Relaxed structures: Fm-3m SrF2(110) on Pm-3m ScF3(110)

1 cell of SrF2(110) on 1 of ScF3(110), with [1-10] along [001]; the film is strained by −1.2% and −1.2% in the plane and +1.1% along its normal. The learned potential PET-MAD placed the film on the substrate, for up to three pairs of terminations. DFT then relaxed up to 6 Å on each side of the interface, with the rest of the substrate held and the rest of the film rigid, and the same atoms of each slab alone.

The interface (39 F, 7 Sc and 9 Sr atoms), relaxed in r2SCAN+rVV10:
55
Lattice="4.0316 0 0 0 5.7015 0 0 0 50.4" pbc="T T F"
F 0 0.717 6.825
Sc 0.005 0.013 8.513
F 2.02 5.467 8.543
F 4.031 4.084 9.744
F 0.001 1.382 9.918
Sc 0.003 2.854 11.304
F 2.018 2.851 11.329
F 0 1.425 12.72
F 0 4.276 12.72
Sc 0 0 14.146
F 2.016 0 14.146
F 0 1.425 15.571
F 0 4.276 15.571
Sc 0 2.851 16.997
F 2.016 2.851 16.997
F 0 1.425 18.422
F 0 4.276 18.422
Sc 0 0 19.847
F 2.016 0 19.847
F 0 1.425 21.273
F 0 4.276 21.273
F 2.048 3.037 22.607
Sc 0.027 2.829 22.698
F 0.644 1.092 23.69
F 0.012 4.184 24.259
F 2.815 1.917 25.006
Sc 3.931 0.234 25.294
F 1.976 5.364 25.702
Sr 2.071 3.118 26.903
F 0.223 1.466 26.98
F 0.016 4.497 27.022
F 2.143 1.679 29.021
Sr 0.109 0.201 29.091
F 2.107 4.475 29.07
F 0.109 1.611 31.127
Sr 2.122 3.051 31.112
F 0.103 4.484 31.135
Sr 0.105 0.198 33.183
F 2.121 1.635 33.183
F 2.121 4.463 33.183
F 0.105 1.612 35.247
Sr 2.121 3.049 35.247
F 0.105 4.485 35.247
Sr 0.105 0.198 37.312
F 2.121 1.635 37.312
F 2.121 4.463 37.312
F 0.106 1.607 39.387
Sr 2.121 3.048 39.354
F 0.106 4.488 39.386
F 2.121 1.633 41.416
F 2.122 4.463 41.415
Sr 0.104 0.198 41.499
Sr 2.122 3.048 43.353
F 0.107 1.687 43.491
F 0.107 4.406 43.484

The strained slab of Fm-3m SrF2(110) alone (18 F and 9 Sr atoms), relaxed in r2SCAN+rVV10:
27
Lattice="4.0316 0 0 0 5.7015 0 0 0 30.24" pbc="T T F"
F 0.081 1.675 6.876
F 0.081 4.395 6.882
Sr 2.096 3.036 7.014
Sr 0.079 0.187 8.866
F 2.095 1.622 8.951
F 2.095 4.453 8.951
F 0.079 1.595 10.981
Sr 2.093 3.037 11.013
F 0.079 4.476 10.982
Sr 0.079 0.185 13.056
F 2.095 1.622 13.056
F 2.095 4.45 13.056
F 0.079 1.599 15.12
Sr 2.095 3.036 15.12
F 0.079 4.473 15.12
Sr 0.079 0.185 17.184
F 2.095 1.622 17.184
F 2.095 4.45 17.184
Sr 2.094 3.036 19.226
F 0.079 1.595 19.26
F 0.079 4.475 19.259
F 2.095 1.621 21.288
F 2.095 4.451 21.288
Sr 0.078 0.185 21.372
Sr 2.095 3.035 23.226
F 0.081 1.674 23.364
F 0.081 4.393 23.357
